Relaxed structures: I4/mcm Zr2Si(101) on Fm-3m NaF(100)

3 cells of Zr2Si(101) on 8 of NaF(100), with [010] along [011]; the film is strained by +1.2% and −2.9% in the plane and +0.8% along its normal. The learned potential PET-MAD placed the film on the substrate, for up to three pairs of terminations. DFT then relaxed up to 6 Å on each side of the interface, with the rest of the substrate held and the rest of the film rigid, and the same atoms of each slab alone.

The interface (64 F, 64 Na, 18 Si and 36 Zr atoms), relaxed in r2SCAN+rVV10:
182
Lattice="-6.4288 0 0 -3.2144 -12.8575 0 0 0 43.2" pbc="T T F"
Na -8.035 -11.253 6.906
Na -4.821 -11.253 6.906
F -6.427 -9.645 6.87
F -3.212 -9.645 6.87
Na -8.035 -8.039 6.906
Na -4.821 -8.039 6.906
F -6.427 -6.431 6.87
F -3.212 -6.431 6.87
Na -4.821 -4.824 6.906
Na -1.607 -4.824 6.906
F -6.427 -3.216 6.87
F -3.212 -3.216 6.87
Na -4.821 -1.61 6.906
Na -1.607 -1.61 6.906
F -6.427 -0.002 6.87
F -3.212 -0.002 6.87
Na -9.637 -12.855 9.18
Na -6.423 -12.855 9.18
F -8.028 -11.247 9.186
F -4.814 -11.247 9.186
Na -6.423 -9.64 9.18
Na -3.209 -9.64 9.18
F -8.028 -8.032 9.186
F -4.814 -8.032 9.186
Na -6.423 -6.426 9.18
Na -3.209 -6.426 9.18
F -4.814 -4.818 9.186
F -1.6 -4.818 9.186
Na -6.423 -3.212 9.18
Na -3.209 -3.212 9.18
F -4.814 -1.603 9.186
F -1.6 -1.603 9.186
Na -8.036 -11.25 11.474
Na -4.822 -11.25 11.474
F -6.429 -9.643 11.474
F -3.214 -9.643 11.474
Na -8.036 -8.036 11.474
Na -4.822 -8.036 11.474
F -6.429 -6.429 11.474
F -3.214 -6.429 11.474
Na -4.822 -4.822 11.474
Na -1.607 -4.822 11.474
F -6.429 -3.214 11.474
F -3.214 -3.214 11.474
Na -4.822 -1.607 11.474
Na -1.607 -1.607 11.474
F -3.214 0 11.474
F 0 0 11.474
F -8.036 -11.25 13.747
F -4.822 -11.25 13.747
Na -6.429 -9.643 13.747
Na -3.214 -9.643 13.747
F -8.036 -8.036 13.747
F -4.822 -8.036 13.747
Na -6.429 -6.429 13.747
Na -3.214 -6.429 13.747
F -4.822 -4.822 13.747
F -1.607 -4.822 13.747
Na -6.429 -3.214 13.747
Na -3.214 -3.214 13.747
F -4.822 -1.607 13.747
F -1.607 -1.607 13.747
Na -3.214 0 13.747
Na 0 0 13.747
Na -8.036 -11.25 16.02
Na -4.822 -11.25 16.02
F -6.429 -9.643 16.02
F -3.214 -9.643 16.02
Na -8.036 -8.036 16.02
Na -4.822 -8.036 16.02
F -6.429 -6.429 16.02
F -3.214 -6.429 16.02
Na -4.822 -4.822 16.02
Na -1.607 -4.822 16.02
F -6.429 -3.214 16.02
F -3.214 -3.214 16.02
Na -4.822 -1.607 16.02
Na -1.607 -1.607 16.02
F -3.214 0 16.02
F 0 0 16.02
Na -6.432 -12.856 18.349
Na -6.434 -9.664 18.328
Na -3.212 -9.659 18.325
F -8.034 -8.058 18.302
F -4.826 -8.063 18.273
Na -6.428 -6.435 18.266
Na -3.218 -6.442 18.266
F -4.82 -4.816 18.272
F -1.613 -4.817 18.251
Na -6.432 -3.201 18.289
Na -3.216 -3.196 18.296
F -4.825 -1.591 18.333
F -1.609 -1.587 18.33
F -8.04 -11.261 18.351
F -4.822 -11.259 18.379
Na -0.002 0.001 18.354
Na -4.833 -8.05 20.506
F -3.214 -6.47 20.509
F -6.434 -6.445 20.505
Na -4.812 -4.817 20.512
Na -1.625 -4.834 20.458
Na -8.025 -8.025 20.568
F -6.437 -3.203 20.552
F -3.219 -3.188 20.579
Na -4.834 -1.639 20.63
Na -1.609 -1.603 20.644
Na -4.818 -11.255 20.708
Na -8.046 -11.25 20.671
F -6.444 -9.653 20.677
F -3.204 -9.637 20.666
F -3.233 -0.01 20.725
F -6.42 -0.014 20.754
F -1.64 -4.972 22.592
F -4.85 -8.008 22.658
F -4.805 -4.767 22.701
Na -3.322 -6.382 22.8
Na -6.325 -6.322 22.788
Na -6.58 -3.386 22.819
F -8.06 -11.165 22.895
Na -3.092 -3.385 22.945
F -1.625 -1.642 22.901
Na -3.212 -9.523 23.006
Na -3.279 -0.074 23.035
Na -6.433 -9.52 23.089
Na -6.355 -0.076 23.229
F -4.821 -11.262 23.346
F -4.895 -1.942 23.333
F -7.961 -7.78 23.355
Zr -8.038 -7.164 25.497
Zr -4.99 -2.508 25.489
Zr -4.913 -11.243 25.553
Si -7.054 -4.428 25.811
Si -3.873 -8.655 25.88
Si -3.828 -0.06 25.948
Zr -1.72 -1.854 26.206
Zr -8.138 -10.412 26.302
Zr -4.859 -6.062 26.319
Zr -6.117 -8.672 27.5
Zr -2.901 -4.385 27.485
Zr -6.145 -0.118 27.497
Si -3.888 -10.324 27.938
Si -7.095 -6.05 27.893
Si -3.887 -1.747 27.904
Zr -6.088 -11.992 28.349
Zr -2.862 -7.717 28.311
Zr -6.096 -3.43 28.286
Zr -8.108 -10.349 29.618
Zr -4.886 -6.061 29.597
Zr -1.679 -1.785 29.599
Si -3.869 -12.032 29.996
Si -7.083 -7.739 29.989
Si -3.879 -3.458 29.98
Zr -4.879 -9.422 30.391
Zr -1.667 -5.132 30.364
Zr -4.883 -0.852 30.379
Zr -6.105 -12.041 31.689
Zr -2.891 -7.755 31.689
Zr -6.105 -3.47 31.689
Si -7.11 -9.435 32.07
Si -3.896 -5.149 32.07
Si -0.681 -0.863 32.07
Zr -2.886 -11.112 32.447
Zr -6.101 -6.826 32.447
Zr -2.886 -2.54 32.447
Zr -4.894 -9.443 33.782
Zr -1.68 -5.157 33.782
Zr -4.894 -0.871 33.782
Si -7.109 -11.102 34.129
Si -3.895 -6.816 34.129
Si -0.68 -2.53 34.129
Zr -4.886 -12.766 34.549
Zr -8.1 -8.48 34.549
Zr -4.886 -4.194 34.549
Zr -2.856 -11.02 35.789
Zr -6.071 -6.734 35.789
Zr -2.856 -2.448 35.789
Si -7.144 -12.746 36.268
Si -3.93 -8.461 36.268
Si -7.144 -4.175 36.268
Zr -6.086 -10.175 36.47
Zr -2.872 -5.889 36.47
Zr -6.086 -1.603 36.47

The strained slab of I4/mcm Zr2Si(101) alone (18 Si and 36 Zr atoms), relaxed in r2SCAN+rVV10:
54
Lattice="-6.4288 0 0 -3.2144 -12.8575 0 0 0 24" pbc="T T F"
Zr -4.871 -11.285 6.562
Zr -8.084 -7 6.562
Zr -4.871 -2.713 6.562
Si -3.85 -8.691 6.784
Si -7.065 -4.405 6.784
Si -3.851 -0.119 6.784
Zr -8.111 -10.406 7.253
Zr -4.896 -6.12 7.253
Zr -1.683 -1.834 7.253
Zr -6.107 -8.675 8.471
Zr -2.893 -4.389 8.471
Zr -6.107 -0.104 8.471
Si -3.862 -10.324 8.901
Si -7.077 -6.038 8.901
Si -3.862 -1.752 8.901
Zr -6.074 -11.984 9.253
Zr -2.859 -7.699 9.253
Zr -6.074 -3.413 9.253
Zr -8.091 -10.343 10.58
Zr -4.876 -6.058 10.58
Zr -1.662 -1.772 10.58
Si -3.865 -12.012 10.954
Si -7.079 -7.726 10.954
Si -3.865 -3.44 10.954
Zr -4.87 -9.407 11.349
Zr -1.656 -5.122 11.349
Zr -4.871 -0.836 11.349
Zr -6.096 -12.022 12.659
Zr -2.882 -7.737 12.659
Zr -6.096 -3.451 12.659
Si -7.101 -9.416 13.041
Si -3.886 -5.13 13.041
Si -0.672 -0.844 13.041
Zr -2.877 -11.093 13.418
Zr -6.092 -6.807 13.418
Zr -2.877 -2.521 13.418
Zr -4.885 -9.424 14.753
Zr -1.671 -5.138 14.753
Zr -4.885 -0.852 14.753
Si -7.1 -11.083 15.1
Si -3.886 -6.797 15.1
Si -0.671 -2.512 15.1
Zr -4.877 -12.747 15.52
Zr -8.091 -8.461 15.52
Zr -4.877 -4.176 15.52
Zr -2.847 -11.001 16.759
Zr -6.062 -6.715 16.759
Zr -2.847 -2.429 16.759
Si -7.135 -12.727 17.239
Si -3.921 -8.442 17.239
Si -7.135 -4.156 17.239
Zr -6.077 -10.156 17.441
Zr -2.863 -5.87 17.441
Zr -6.077 -1.584 17.441
